Relaxed structures from a DFT study of an adlayer of atomic Al on Ir(111)

They can include metastable forms and reference structures, such as a clean host or a free molecule. Learned potentials proposed many of the starting structures, and made any amorphous part.

A slab (Al6Ir96), relaxed in rev-vdW-DF2 with the first 64 atoms held:
102
Lattice="10.9144 0 0 -5.4572 9.4522 0 0 0 27.5" pbc="T T F"
Ir 1.364 0.788 6
Ir 4.093 0.788 6
Ir 6.822 0.788 6
Ir 9.55 0.788 6
Ir 0 3.151 6
Ir 2.729 3.151 6
Ir 5.457 3.151 6
Ir 8.186 3.151 6
Ir -1.364 5.514 6
Ir 1.364 5.514 6
Ir 4.093 5.514 6
Ir 6.822 5.514 6
Ir -2.729 7.877 6
Ir 0 7.877 6
Ir 2.729 7.877 6
Ir 5.457 7.877 6
Ir 0 0 8.228
Ir 2.729 0 8.228
Ir 5.457 0 8.228
Ir 8.186 0 8.228
Ir -1.364 2.363 8.228
Ir 1.364 2.363 8.228
Ir 4.093 2.363 8.228
Ir 6.822 2.363 8.228
Ir -2.729 4.726 8.228
Ir 0 4.726 8.228
Ir 2.729 4.726 8.228
Ir 5.457 4.726 8.228
Ir -4.093 7.089 8.228
Ir -1.364 7.089 8.228
Ir 1.364 7.089 8.228
Ir 4.093 7.089 8.228
Ir 0 1.575 10.456
Ir 2.729 1.575 10.456
Ir 5.457 1.575 10.456
Ir 8.186 1.575 10.456
Ir -1.364 3.938 10.456
Ir 1.364 3.938 10.456
Ir 4.093 3.938 10.456
Ir 6.822 3.938 10.456
Ir -2.729 6.301 10.456
Ir 0 6.301 10.456
Ir 2.729 6.301 10.456
Ir 5.457 6.301 10.456
Ir -4.093 8.665 10.456
Ir -1.364 8.665 10.456
Ir 1.364 8.665 10.456
Ir 4.093 8.665 10.456
Ir 1.364 0.788 12.684
Ir 4.093 0.788 12.684
Ir 6.822 0.788 12.684
Ir 9.55 0.788 12.684
Ir 0 3.151 12.684
Ir 2.729 3.151 12.684
Ir 5.457 3.151 12.684
Ir 8.186 3.151 12.684
Ir -1.364 5.514 12.684
Ir 1.364 5.514 12.684
Ir 4.093 5.514 12.684
Ir 6.822 5.514 12.684
Ir -2.729 7.877 12.684
Ir 0 7.877 12.684
Ir 2.729 7.877 12.684
Ir 5.457 7.877 12.684
Ir -1.367 2.366 14.891
Ir 1.367 2.359 14.905
Ir 4.103 2.364 14.887
Ir 6.836 2.355 14.915
Ir -2.723 4.723 14.913
Ir 0.003 4.735 14.894
Ir 2.737 4.723 14.893
Ir 5.46 4.731 14.894
Ir -1.349 7.08 14.914
Ir 1.368 7.085 14.913
Ir 4.095 7.087 14.917
Ir 6.819 7.075 14.903
Ir -5.451 9.442 14.893
Ir -2.718 9.442 14.896
Ir 0.002 9.449 14.911
Ir 2.731 9.44 14.897
Ir 0.034 1.575 17.078
Ir 2.721 1.578 17.075
Ir 8.237 1.578 17.13
Ir -1.287 3.897 17.123
Ir 1.38 3.91 17.078
Ir 4.082 3.923 17.071
Ir 6.793 3.938 17.149
Ir 2.734 6.241 17.142
Ir -2.733 6.347 17.137
Ir -0.022 6.268 17.147
Ir -4.074 8.669 17.072
Ir -1.408 8.653 17.149
Ir 1.368 8.658 17.131
Ir 4.147 8.687 17.139
Ir 5.421 1.6 17.159
Ir 5.497 6.28 17.164
Al -2.634 4.78 19.03
Al 5.328 0.002 19.106
Al 8.284 0.033 19.128
Al 6.842 2.383 19.128
Al 1.327 6.963 19.105
Al 4.149 7.047 19.078

A slab (Al8Ir96), relaxed in rev-vdW-DF2 with the first 64 atoms held:
104
Lattice="10.9144 0 0 -5.4572 9.4522 0 0 0 27.5" pbc="T T F"
Ir 1.364 0.788 6
Ir 4.093 0.788 6
Ir 6.822 0.788 6
Ir 9.55 0.788 6
Ir 0 3.151 6
Ir 2.729 3.151 6
Ir 5.457 3.151 6
Ir 8.186 3.151 6
Ir -1.364 5.514 6
Ir 1.364 5.514 6
Ir 4.093 5.514 6
Ir 6.822 5.514 6
Ir -2.729 7.877 6
Ir 0 7.877 6
Ir 2.729 7.877 6
Ir 5.457 7.877 6
Ir 0 0 8.228
Ir 2.729 0 8.228
Ir 5.457 0 8.228
Ir 8.186 0 8.228
Ir -1.364 2.363 8.228
Ir 1.364 2.363 8.228
Ir 4.093 2.363 8.228
Ir 6.822 2.363 8.228
Ir -2.729 4.726 8.228
Ir 0 4.726 8.228
Ir 2.729 4.726 8.228
Ir 5.457 4.726 8.228
Ir -4.093 7.089 8.228
Ir -1.364 7.089 8.228
Ir 1.364 7.089 8.228
Ir 4.093 7.089 8.228
Ir 0 1.575 10.456
Ir 2.729 1.575 10.456
Ir 5.457 1.575 10.456
Ir 8.186 1.575 10.456
Ir -1.364 3.938 10.456
Ir 1.364 3.938 10.456
Ir 4.093 3.938 10.456
Ir 6.822 3.938 10.456
Ir -2.729 6.301 10.456
Ir 0 6.301 10.456
Ir 2.729 6.301 10.456
Ir 5.457 6.301 10.456
Ir -4.093 8.665 10.456
Ir -1.364 8.665 10.456
Ir 1.364 8.665 10.456
Ir 4.093 8.665 10.456
Ir 1.364 0.788 12.684
Ir 4.093 0.788 12.684
Ir 6.822 0.788 12.684
Ir 9.55 0.788 12.684
Ir 0 3.151 12.684
Ir 2.729 3.151 12.684
Ir 5.457 3.151 12.684
Ir 8.186 3.151 12.684
Ir -1.364 5.514 12.684
Ir 1.364 5.514 12.684
Ir 4.093 5.514 12.684
Ir 6.822 5.514 12.684
Ir -2.729 7.877 12.684
Ir 0 7.877 12.684
Ir 2.729 7.877 12.684
Ir 5.457 7.877 12.684
Ir -1.356 2.36 14.899
Ir 1.367 2.361 14.905
Ir 4.095 2.363 14.891
Ir 6.832 2.365 14.899
Ir -2.725 4.725 14.881
Ir 0.005 4.718 14.906
Ir 2.733 4.731 14.9
Ir 5.459 4.72 14.892
Ir -4.088 7.091 14.905
Ir -1.365 7.085 14.914
Ir 1.37 7.085 14.901
Ir 4.097 7.085 14.913
Ir -5.453 9.443 14.903
Ir -2.728 9.445 14.905
Ir 0.007 9.442 14.889
Ir 2.736 9.451 14.889
Ir -0.002 1.571 17.148
Ir 5.478 1.575 17.07
Ir 8.142 1.558 17.145
Ir -1.388 3.949 17.125
Ir 4.124 3.923 17.07
Ir 6.816 3.922 17.078
Ir 5.474 6.242 17.146
Ir -2.724 6.263 17.137
Ir -4.087 8.662 17.148
Ir 1.37 8.678 17.072
Ir 4.061 8.681 17.134
Ir 2.787 1.592 17.153
Ir 1.418 3.946 17.155
Ir 0.039 6.311 17.181
Ir 2.72 6.287 17.155
Ir -1.307 8.682 17.167
Al 9.351 2.434 19.116
Al 0.042 4.73 19.15
Al 4.04 7.034 19.085
Al 6.826 6.952 19.14
Al 2.827 0.049 19.158
Al 1.467 2.401 19.16
Al -1.335 7.092 19.157
Al 5.37 9.447 19.168

A slab (Al8Ir96), relaxed in rev-vdW-DF2 with the first 64 atoms held:
104
Lattice="10.9144 0 0 -5.4572 9.4522 0 0 0 27.5" pbc="T T F"
Ir 1.364 0.788 6
Ir 4.093 0.788 6
Ir 6.822 0.788 6
Ir 9.55 0.788 6
Ir 0 3.151 6
Ir 2.729 3.151 6
Ir 5.457 3.151 6
Ir 8.186 3.151 6
Ir -1.364 5.514 6
Ir 1.364 5.514 6
Ir 4.093 5.514 6
Ir 6.822 5.514 6
Ir -2.729 7.877 6
Ir 0 7.877 6
Ir 2.729 7.877 6
Ir 5.457 7.877 6
Ir 0 0 8.228
Ir 2.729 0 8.228
Ir 5.457 0 8.228
Ir 8.186 0 8.228
Ir -1.364 2.363 8.228
Ir 1.364 2.363 8.228
Ir 4.093 2.363 8.228
Ir 6.822 2.363 8.228
Ir -2.729 4.726 8.228
Ir 0 4.726 8.228
Ir 2.729 4.726 8.228
Ir 5.457 4.726 8.228
Ir -4.093 7.089 8.228
Ir -1.364 7.089 8.228
Ir 1.364 7.089 8.228
Ir 4.093 7.089 8.228
Ir 0 1.575 10.456
Ir 2.729 1.575 10.456
Ir 5.457 1.575 10.456
Ir 8.186 1.575 10.456
Ir -1.364 3.938 10.456
Ir 1.364 3.938 10.456
Ir 4.093 3.938 10.456
Ir 6.822 3.938 10.456
Ir -2.729 6.301 10.456
Ir 0 6.301 10.456
Ir 2.729 6.301 10.456
Ir 5.457 6.301 10.456
Ir -4.093 8.665 10.456
Ir -1.364 8.665 10.456
Ir 1.364 8.665 10.456
Ir 4.093 8.665 10.456
Ir 1.364 0.788 12.684
Ir 4.093 0.788 12.684
Ir 6.822 0.788 12.684
Ir 9.55 0.788 12.684
Ir 0 3.151 12.684
Ir 2.729 3.151 12.684
Ir 5.457 3.151 12.684
Ir 8.186 3.151 12.684
Ir -1.364 5.514 12.684
Ir 1.364 5.514 12.684
Ir 4.093 5.514 12.684
Ir 6.822 5.514 12.684
Ir -2.729 7.877 12.684
Ir 0 7.877 12.684
Ir 2.729 7.877 12.684
Ir 5.457 7.877 12.684
Ir -1.357 2.36 14.895
Ir 1.38 2.357 14.905
Ir 4.094 2.364 14.908
Ir 6.823 2.357 14.897
Ir -2.722 4.727 14.899
Ir 0.007 4.727 14.879
Ir 2.731 4.72 14.913
Ir 5.466 4.726 14.886
Ir -1.357 7.095 14.904
Ir 1.366 7.086 14.912
Ir 4.107 7.091 14.904
Ir 6.821 7.087 14.906
Ir -2.72 9.448 14.88
Ir 0.004 9.443 14.911
Ir 2.736 9.447 14.886
Ir 5.46 9.445 14.909
Ir 2.739 1.545 17.125
Ir 8.197 1.588 17.071
Ir -1.368 3.928 17.07
Ir 1.334 3.943 17.147
Ir 6.851 3.926 17.067
Ir 0.004 6.26 17.144
Ir 5.453 6.271 17.134
Ir -4.063 8.672 17.121
Ir -1.379 8.676 17.127
Ir 4.074 8.661 17.136
Ir -0.026 1.592 17.16
Ir 5.507 1.588 17.169
Ir 4.15 3.948 17.162
Ir -2.717 6.259 17.165
Ir 2.768 6.307 17.159
Ir 1.413 8.682 17.16
Al 5.486 0.01 19.142
Al 1.34 2.354 19.12
Al 4.127 2.352 19.139
Al 2.781 4.746 19.141
Al 6.765 7.038 19.105
Al -1.368 7.054 19.121
Al 1.422 7.097 19.143
Al 5.396 9.415 19.105

A slab (Al8Ir96), relaxed in rev-vdW-DF2 with the first 64 atoms held:
104
Lattice="10.9144 0 0 -5.4572 9.4522 0 0 0 27.5" pbc="T T F"
Ir 1.364 0.788 6
Ir 4.093 0.788 6
Ir 6.822 0.788 6
Ir 9.55 0.788 6
Ir 0 3.151 6
Ir 2.729 3.151 6
Ir 5.457 3.151 6
Ir 8.186 3.151 6
Ir -1.364 5.514 6
Ir 1.364 5.514 6
Ir 4.093 5.514 6
Ir 6.822 5.514 6
Ir -2.729 7.877 6
Ir 0 7.877 6
Ir 2.729 7.877 6
Ir 5.457 7.877 6
Ir 0 0 8.228
Ir 2.729 0 8.228
Ir 5.457 0 8.228
Ir 8.186 0 8.228
Ir -1.364 2.363 8.228
Ir 1.364 2.363 8.228
Ir 4.093 2.363 8.228
Ir 6.822 2.363 8.228
Ir -2.729 4.726 8.228
Ir 0 4.726 8.228
Ir 2.729 4.726 8.228
Ir 5.457 4.726 8.228
Ir -4.093 7.089 8.228
Ir -1.364 7.089 8.228
Ir 1.364 7.089 8.228
Ir 4.093 7.089 8.228
Ir 0 1.575 10.456
Ir 2.729 1.575 10.456
Ir 5.457 1.575 10.456
Ir 8.186 1.575 10.456
Ir -1.364 3.938 10.456
Ir 1.364 3.938 10.456
Ir 4.093 3.938 10.456
Ir 6.822 3.938 10.456
Ir -2.729 6.301 10.456
Ir 0 6.301 10.456
Ir 2.729 6.301 10.456
Ir 5.457 6.301 10.456
Ir -4.093 8.665 10.456
Ir -1.364 8.665 10.456
Ir 1.364 8.665 10.456
Ir 4.093 8.665 10.456
Ir 1.364 0.788 12.684
Ir 4.093 0.788 12.684
Ir 6.822 0.788 12.684
Ir 9.55 0.788 12.684
Ir 0 3.151 12.684
Ir 2.729 3.151 12.684
Ir 5.457 3.151 12.684
Ir 8.186 3.151 12.684
Ir -1.364 5.514 12.684
Ir 1.364 5.514 12.684
Ir 4.093 5.514 12.684
Ir 6.822 5.514 12.684
Ir -2.729 7.877 12.684
Ir 0 7.877 12.684
Ir 2.729 7.877 12.684
Ir 5.457 7.877 12.684
Ir -1.355 2.356 14.895
Ir 1.373 2.351 14.895
Ir 4.093 2.362 14.908
Ir 6.823 2.356 14.9
Ir -2.723 4.73 14.898
Ir 0.005 4.723 14.883
Ir 2.738 4.717 14.91
Ir 5.464 4.72 14.885
Ir -4.093 7.09 14.91
Ir -1.365 7.095 14.895
Ir 1.368 7.09 14.908
Ir 4.11 7.094 14.9
Ir -5.448 9.44 14.914
Ir -2.719 9.45 14.886
Ir 0.005 9.441 14.913
Ir 2.73 9.449 14.88
Ir 2.728 1.553 17.133
Ir 8.193 1.586 17.071
Ir -1.387 3.918 17.07
Ir 1.355 3.95 17.127
Ir 6.843 3.923 17.069
Ir 4.128 3.956 17.13
Ir 0.018 6.271 17.129
Ir 2.727 6.287 17.143
Ir -4.06 8.674 17.127
Ir -1.377 8.661 17.131
Ir 1.408 8.666 17.133
Ir -0.024 1.599 17.178
Ir 5.498 1.584 17.165
Ir -2.706 6.256 17.184
Ir 5.475 6.251 17.157
Ir 4.065 8.685 17.161
Al 0.001 0.022 19.127
Al 4.131 2.424 19.101
Al 1.37 2.47 19.145
Al 1.382 5.511 19.147
Al -1.251 7.029 19.148
Al 4.025 7.03 19.114
Al -4.062 7.066 19.128
Al 0.089 9.43 19.104

A slab (Al8Ir96), relaxed in rev-vdW-DF2 with the first 64 atoms held:
104
Lattice="10.9144 0 0 -5.4572 9.4522 0 0 0 27.5" pbc="T T F"
Ir 1.364 0.788 6
Ir 4.093 0.788 6
Ir 6.822 0.788 6
Ir 9.55 0.788 6
Ir 0 3.151 6
Ir 2.729 3.151 6
Ir 5.457 3.151 6
Ir 8.186 3.151 6
Ir -1.364 5.514 6
Ir 1.364 5.514 6
Ir 4.093 5.514 6
Ir 6.822 5.514 6
Ir -2.729 7.877 6
Ir 0 7.877 6
Ir 2.729 7.877 6
Ir 5.457 7.877 6
Ir 0 0 8.228
Ir 2.729 0 8.228
Ir 5.457 0 8.228
Ir 8.186 0 8.228
Ir -1.364 2.363 8.228
Ir 1.364 2.363 8.228
Ir 4.093 2.363 8.228
Ir 6.822 2.363 8.228
Ir -2.729 4.726 8.228
Ir 0 4.726 8.228
Ir 2.729 4.726 8.228
Ir 5.457 4.726 8.228
Ir -4.093 7.089 8.228
Ir -1.364 7.089 8.228
Ir 1.364 7.089 8.228
Ir 4.093 7.089 8.228
Ir 0 1.575 10.456
Ir 2.729 1.575 10.456
Ir 5.457 1.575 10.456
Ir 8.186 1.575 10.456
Ir -1.364 3.938 10.456
Ir 1.364 3.938 10.456
Ir 4.093 3.938 10.456
Ir 6.822 3.938 10.456
Ir -2.729 6.301 10.456
Ir 0 6.301 10.456
Ir 2.729 6.301 10.456
Ir 5.457 6.301 10.456
Ir -4.093 8.665 10.456
Ir -1.364 8.665 10.456
Ir 1.364 8.665 10.456
Ir 4.093 8.665 10.456
Ir 1.364 0.788 12.684
Ir 4.093 0.788 12.684
Ir 6.822 0.788 12.684
Ir 9.55 0.788 12.684
Ir 0 3.151 12.684
Ir 2.729 3.151 12.684
Ir 5.457 3.151 12.684
Ir 8.186 3.151 12.684
Ir -1.364 5.514 12.684
Ir 1.364 5.514 12.684
Ir 4.093 5.514 12.684
Ir 6.822 5.514 12.684
Ir -2.729 7.877 12.684
Ir 0 7.877 12.684
Ir 2.729 7.877 12.684
Ir 5.457 7.877 12.684
Ir -1.355 2.366 14.899
Ir 1.364 2.358 14.915
Ir 4.1 2.361 14.895
Ir 6.828 2.362 14.917
Ir -2.721 4.715 14.888
Ir 0.006 4.718 14.903
Ir 2.742 4.722 14.898
Ir 5.458 4.715 14.882
Ir -4.084 7.092 14.899
Ir -1.365 7.084 14.915
Ir 1.371 7.087 14.895
Ir 4.099 7.088 14.917
Ir -5.45 9.441 14.888
Ir -2.723 9.444 14.903
Ir 0.014 9.448 14.897
Ir 2.729 9.441 14.882
Ir 0.002 1.539 17.145
Ir 8.204 1.535 17.133
Ir 5.447 1.554 17.138
Ir -1.378 3.948 17.124
Ir 4.109 3.936 17.067
Ir 6.821 3.972 17.122
Ir -2.726 6.265 17.145
Ir 2.718 6.28 17.138
Ir 5.476 6.261 17.132
Ir -4.107 8.674 17.124
Ir 1.381 8.662 17.067
Ir 4.092 8.698 17.122
Ir 2.77 1.585 17.162
Ir 1.42 3.948 17.161
Ir 0.041 6.311 17.162
Ir -1.309 8.674 17.161
Al 2.771 0.014 19.135
Al 9.523 2.328 19.118
Al 1.398 2.355 19.146
Al 6.77 2.38 19.054
Al 0.042 4.739 19.135
Al -1.331 7.081 19.145
Al 4.042 7.105 19.054
Al 6.794 7.055 19.118

A slab (Al10Ir96), relaxed in rev-vdW-DF2 with the first 64 atoms held:
106
Lattice="10.9144 0 0 -5.4572 9.4522 0 0 0 27.5" pbc="T T F"
Ir 1.364 0.788 6
Ir 4.093 0.788 6
Ir 6.822 0.788 6
Ir 9.55 0.788 6
Ir 0 3.151 6
Ir 2.729 3.151 6
Ir 5.457 3.151 6
Ir 8.186 3.151 6
Ir -1.364 5.514 6
Ir 1.364 5.514 6
Ir 4.093 5.514 6
Ir 6.822 5.514 6
Ir -2.729 7.877 6
Ir 0 7.877 6
Ir 2.729 7.877 6
Ir 5.457 7.877 6
Ir 0 0 8.228
Ir 2.729 0 8.228
Ir 5.457 0 8.228
Ir 8.186 0 8.228
Ir -1.364 2.363 8.228
Ir 1.364 2.363 8.228
Ir 4.093 2.363 8.228
Ir 6.822 2.363 8.228
Ir -2.729 4.726 8.228
Ir 0 4.726 8.228
Ir 2.729 4.726 8.228
Ir 5.457 4.726 8.228
Ir -4.093 7.089 8.228
Ir -1.364 7.089 8.228
Ir 1.364 7.089 8.228
Ir 4.093 7.089 8.228
Ir 0 1.575 10.456
Ir 2.729 1.575 10.456
Ir 5.457 1.575 10.456
Ir 8.186 1.575 10.456
Ir -1.364 3.938 10.456
Ir 1.364 3.938 10.456
Ir 4.093 3.938 10.456
Ir 6.822 3.938 10.456
Ir -2.729 6.301 10.456
Ir 0 6.301 10.456
Ir 2.729 6.301 10.456
Ir 5.457 6.301 10.456
Ir -4.093 8.665 10.456
Ir -1.364 8.665 10.456
Ir 1.364 8.665 10.456
Ir 4.093 8.665 10.456
Ir 1.364 0.788 12.684
Ir 4.093 0.788 12.684
Ir 6.822 0.788 12.684
Ir 9.55 0.788 12.684
Ir 0 3.151 12.684
Ir 2.729 3.151 12.684
Ir 5.457 3.151 12.684
Ir 8.186 3.151 12.684
Ir -1.364 5.514 12.684
Ir 1.364 5.514 12.684
Ir 4.093 5.514 12.684
Ir 6.822 5.514 12.684
Ir -2.729 7.877 12.684
Ir 0 7.877 12.684
Ir 2.729 7.877 12.684
Ir 5.457 7.877 12.684
Ir -1.365 2.363 14.877
Ir 1.371 2.361 14.906
Ir 4.091 2.362 14.905
Ir 6.825 2.364 14.883
Ir -2.728 4.723 14.883
Ir 0.006 4.727 14.876
Ir 2.732 4.724 14.913
Ir 5.455 4.727 14.881
Ir -4.093 7.091 14.905
Ir -1.359 7.091 14.902
Ir 1.364 7.089 14.907
Ir 4.096 7.088 14.913
Ir -5.452 9.447 14.906
Ir -2.724 9.45 14.902
Ir 0 9.447 14.902
Ir 2.731 9.446 14.876
Ir -0.046 1.602 17.141
Ir 5.517 1.591 17.146
Ir 8.192 1.59 17.068
Ir -1.374 3.925 17.068
Ir 1.332 3.94 17.146
Ir 4.147 3.934 17.15
Ir 6.852 3.921 17.066
Ir -2.712 6.241 17.146
Ir 0 6.261 17.146
Ir 5.488 6.256 17.15
Ir 1.399 8.685 17.146
Ir 4.075 8.692 17.146
Ir 2.735 1.573 17.164
Ir 2.742 6.294 17.234
Ir -4.087 8.66 17.164
Ir -1.353 8.658 17.16
Al 5.585 0.082 19.168
Al 10.807 0.093 19.162
Al 1.23 2.41 19.162
Al 4.245 2.404 19.166
Al 2.74 4.634 19.178
Al -1.372 6.937 19.168
Al 6.862 6.937 19.166
Al 1.308 7.122 19.186
Al 4.178 7.125 19.179
Al -2.716 9.445 19.205

A slab (Al10Ir96), relaxed in rev-vdW-DF2 with the first 64 atoms held:
106
Lattice="10.9144 0 0 -5.4572 9.4522 0 0 0 27.5" pbc="T T F"
Ir 1.364 0.788 6
Ir 4.093 0.788 6
Ir 6.822 0.788 6
Ir 9.55 0.788 6
Ir 0 3.151 6
Ir 2.729 3.151 6
Ir 5.457 3.151 6
Ir 8.186 3.151 6
Ir -1.364 5.514 6
Ir 1.364 5.514 6
Ir 4.093 5.514 6
Ir 6.822 5.514 6
Ir -2.729 7.877 6
Ir 0 7.877 6
Ir 2.729 7.877 6
Ir 5.457 7.877 6
Ir 0 0 8.228
Ir 2.729 0 8.228
Ir 5.457 0 8.228
Ir 8.186 0 8.228
Ir -1.364 2.363 8.228
Ir 1.364 2.363 8.228
Ir 4.093 2.363 8.228
Ir 6.822 2.363 8.228
Ir -2.729 4.726 8.228
Ir 0 4.726 8.228
Ir 2.729 4.726 8.228
Ir 5.457 4.726 8.228
Ir -4.093 7.089 8.228
Ir -1.364 7.089 8.228
Ir 1.364 7.089 8.228
Ir 4.093 7.089 8.228
Ir 0 1.575 10.456
Ir 2.729 1.575 10.456
Ir 5.457 1.575 10.456
Ir 8.186 1.575 10.456
Ir -1.364 3.938 10.456
Ir 1.364 3.938 10.456
Ir 4.093 3.938 10.456
Ir 6.822 3.938 10.456
Ir -2.729 6.301 10.456
Ir 0 6.301 10.456
Ir 2.729 6.301 10.456
Ir 5.457 6.301 10.456
Ir -4.093 8.665 10.456
Ir -1.364 8.665 10.456
Ir 1.364 8.665 10.456
Ir 4.093 8.665 10.456
Ir 1.364 0.788 12.684
Ir 4.093 0.788 12.684
Ir 6.822 0.788 12.684
Ir 9.55 0.788 12.684
Ir 0 3.151 12.684
Ir 2.729 3.151 12.684
Ir 5.457 3.151 12.684
Ir 8.186 3.151 12.684
Ir -1.364 5.514 12.684
Ir 1.364 5.514 12.684
Ir 4.093 5.514 12.684
Ir 6.822 5.514 12.684
Ir -2.729 7.877 12.684
Ir 0 7.877 12.684
Ir 2.729 7.877 12.684
Ir 5.457 7.877 12.684
Ir 8.187 -0.001 14.878
Ir -1.36 2.362 14.894
Ir 1.371 2.365 14.905
Ir 4.097 2.361 14.932
Ir 6.829 2.366 14.887
Ir -2.725 4.737 14.886
Ir 0.005 4.723 14.895
Ir 2.73 4.72 14.905
Ir 5.467 4.726 14.889
Ir -4.086 7.085 14.919
Ir -1.372 7.081 14.886
Ir 1.367 7.086 14.894
Ir 4.112 7.09 14.897
Ir -5.448 9.435 14.897
Ir -2.724 9.444 14.889
Ir 0.001 9.444 14.887
Ir 8.183 1.545 17.076
Ir 0 1.579 17.126
Ir -1.353 3.918 17.115
Ir 6.832 3.916 17.115
Ir 0.023 6.302 17.115
Ir 2.725 6.299 17.126
Ir 5.455 6.279 17.148
Ir -4.074 8.678 17.148
Ir -1.34 8.666 17.115
Ir 1.39 8.682 17.076
Ir 5.508 1.546 17.179
Ir 2.741 1.554 17.155
Ir 4.118 3.938 17.155
Ir 4.058 8.685 17.171
Ir 1.37 3.935 17.272
Ir -2.706 6.288 17.253
Al -0.022 0.103 19.13
Al 3.992 7.057 19.13
Al 4.147 0.665 19.159
Al -0.22 3.022 19.2
Al 2.802 3.108 19.196
Al 5.591 3.165 19.159
Al 8.2 4.479 19.173
Al 1.366 5.769 19.2
Al 6.779 7.114 19.173
Al -1.143 7.201 19.173

A slab (Al10Ir96), relaxed in rev-vdW-DF2 with the first 64 atoms held:
106
Lattice="10.9144 0 0 -5.4572 9.4522 0 0 0 27.5" pbc="T T F"
Ir 1.364 0.788 6
Ir 4.093 0.788 6
Ir 6.822 0.788 6
Ir 9.55 0.788 6
Ir 0 3.151 6
Ir 2.729 3.151 6
Ir 5.457 3.151 6
Ir 8.186 3.151 6
Ir -1.364 5.514 6
Ir 1.364 5.514 6
Ir 4.093 5.514 6
Ir 6.822 5.514 6
Ir -2.729 7.877 6
Ir 0 7.877 6
Ir 2.729 7.877 6
Ir 5.457 7.877 6
Ir 0 0 8.228
Ir 2.729 0 8.228
Ir 5.457 0 8.228
Ir 8.186 0 8.228
Ir -1.364 2.363 8.228
Ir 1.364 2.363 8.228
Ir 4.093 2.363 8.228
Ir 6.822 2.363 8.228
Ir -2.729 4.726 8.228
Ir 0 4.726 8.228
Ir 2.729 4.726 8.228
Ir 5.457 4.726 8.228
Ir -4.093 7.089 8.228
Ir -1.364 7.089 8.228
Ir 1.364 7.089 8.228
Ir 4.093 7.089 8.228
Ir 0 1.575 10.456
Ir 2.729 1.575 10.456
Ir 5.457 1.575 10.456
Ir 8.186 1.575 10.456
Ir -1.364 3.938 10.456
Ir 1.364 3.938 10.456
Ir 4.093 3.938 10.456
Ir 6.822 3.938 10.456
Ir -2.729 6.301 10.456
Ir 0 6.301 10.456
Ir 2.729 6.301 10.456
Ir 5.457 6.301 10.456
Ir -4.093 8.665 10.456
Ir -1.364 8.665 10.456
Ir 1.364 8.665 10.456
Ir 4.093 8.665 10.456
Ir 1.364 0.788 12.684
Ir 4.093 0.788 12.684
Ir 6.822 0.788 12.684
Ir 9.55 0.788 12.684
Ir 0 3.151 12.684
Ir 2.729 3.151 12.684
Ir 5.457 3.151 12.684
Ir 8.186 3.151 12.684
Ir -1.364 5.514 12.684
Ir 1.364 5.514 12.684
Ir 4.093 5.514 12.684
Ir 6.822 5.514 12.684
Ir -2.729 7.877 12.684
Ir 0 7.877 12.684
Ir 2.729 7.877 12.684
Ir 5.457 7.877 12.684
Ir 5.466 0 14.898
Ir -1.364 2.363 14.9
Ir 1.365 2.359 14.902
Ir 4.099 2.365 14.895
Ir 6.825 2.363 14.905
Ir -0.002 4.72 14.897
Ir 2.738 4.726 14.898
Ir 5.452 4.721 14.878
Ir 8.189 4.718 14.901
Ir -4.093 7.089 14.9
Ir -1.364 7.085 14.902
Ir 1.371 7.091 14.895
Ir 4.096 7.089 14.905
Ir -2.73 9.446 14.897
Ir 2.723 9.447 14.878
Ir 5.46 9.444 14.901
Ir 8.191 1.538 17.138
Ir 2.776 1.589 17.148
Ir 1.418 3.945 17.146
Ir 4.109 3.938 17.074
Ir 6.794 3.951 17.138
Ir 0.047 6.315 17.148
Ir 5.462 6.264 17.138
Ir -1.31 8.671 17.146
Ir 1.38 8.665 17.074
Ir 4.065 8.677 17.138
Ir 0.007 1.567 17.167
Ir 5.447 1.56 17.151
Ir -1.351 3.935 17.159
Ir -2.722 6.293 17.167
Ir 2.719 6.286 17.151
Ir -4.08 8.661 17.159
Al 6.73 2.3 19.095
Al 4.001 7.026 19.095
Al 2.893 0.076 19.176
Al 9.496 2.309 19.19
Al 1.517 2.433 19.182
Al 8.124 4.684 19.189
Al 0.164 4.802 19.176
Al 6.767 7.035 19.19
Al -1.212 7.159 19.182
Al 5.396 9.41 19.189
